Relaxed surfaces of TiGeCo2 (Fm-3m)

Miller indices refer to the conventional cell with roughly a = 5.8 Å. A slab's termination, or an adsorbate's site, needn't be the most stable one. Unless it was free, the lattice is the bulk crystal's, which may come from another functional.

A (110) slab (8 Co, 4 Ge and 4 Ti atoms, net moment 3.8 μB), relaxed in RPBE:
16
Lattice="4.1657 0 0 0 5.8912 0 0 0 20.9485" pbc="T T F"
Ti 0 0 7.337
Ge 0 2.946 7.264
Co 2.083 1.545 7.508
Co 2.083 4.346 7.508
Ge 2.083 0 9.429
Co 0 1.444 9.406
Ti 2.083 2.946 9.444
Co 0 4.447 9.406
Ti 0 0 11.504
Co 2.083 1.501 11.543
Ge 0 2.946 11.519
Co 2.083 4.39 11.543
Co 0 1.4 13.44
Co 0 4.491 13.44
Ti 2.083 2.946 13.612
Ge 2.083 0 13.684

A (110) slab with H added as an adsorbate (16 Co, 8 Ge, 1 H and 8 Ti atoms, net moment 7.8 μB), relaxed in RPBE with the first 16 atoms held:
33
Lattice="4.1657 5.8912 0 -4.1657 5.8912 0 0 0 20.9485" pbc="T T F"
Ge 0 2.946 6.014
Ge 0 8.837 6.014
Ti 0 0 6.087
Ti 0 5.891 6.087
Co -2.083 4.346 6.258
Co 2.083 4.346 6.258
Co -2.083 7.436 6.258
Co 2.083 7.436 6.258
Co 0 1.444 8.156
Ti -2.083 2.946 8.194
Ti 2.083 2.946 8.194
Co 0 4.447 8.156
Ge -2.083 5.891 8.18
Ge 2.083 5.891 8.18
Co 0 7.335 8.156
Co 0 10.338 8.156
Ge 0 2.946 10.222
Ti 0 0.004 10.26
Co -2.079 4.387 10.304
Co 2.079 4.387 10.304
Ti 0 5.888 10.26
Co -2.087 7.396 10.304
Co 2.087 7.396 10.304
Ge 0 8.837 10.277
Co 0 1.466 12.206
Co 0 4.425 12.206
Co 0 7.285 12.196
Co 0 10.388 12.196
Ge -2.083 5.891 12.423
Ge 2.083 5.891 12.423
Ti -2.06 8.837 12.384
Ti 2.06 8.837 12.384
H 0 2.946 13.195

A (110) slab with N added as an adsorbate (16 Co, 8 Ge, 1 N and 8 Ti atoms, net moment 7.5 μB), relaxed in RPBE with the first 16 atoms held:
33
Lattice="4.1657 5.8912 0 -4.1657 5.8912 0 0 0 20.9485" pbc="T T F"
Ge 0 2.946 6.014
Ge 0 8.837 6.014
Ti 0 0 6.087
Ti 0 5.891 6.087
Co -2.083 4.346 6.258
Co 2.083 4.346 6.258
Co -2.083 7.436 6.258
Co 2.083 7.436 6.258
Co 0 1.444 8.156
Ti -2.083 2.946 8.194
Ti 2.083 2.946 8.194
Co 0 4.447 8.156
Ge -2.083 5.891 8.18
Ge 2.083 5.891 8.18
Co 0 7.335 8.156
Co 0 10.338 8.156
Ge 0 2.946 10.194
Co -2.043 4.369 10.309
Co 2.043 4.369 10.309
Ti 0 5.934 10.258
Co -2.122 7.413 10.309
Co 2.122 7.413 10.309
Ge 0 8.837 10.311
Ti 0 11.739 10.258
Co 0 1.198 12.248
Co 0 4.693 12.248
Co 0 7.333 12.205
Co 0 10.34 12.205
Ge -2.083 5.891 12.416
Ge 2.083 5.891 12.416
Ti -1.915 2.946 12.467
Ti 1.915 2.946 12.467
N 0 2.946 13.045
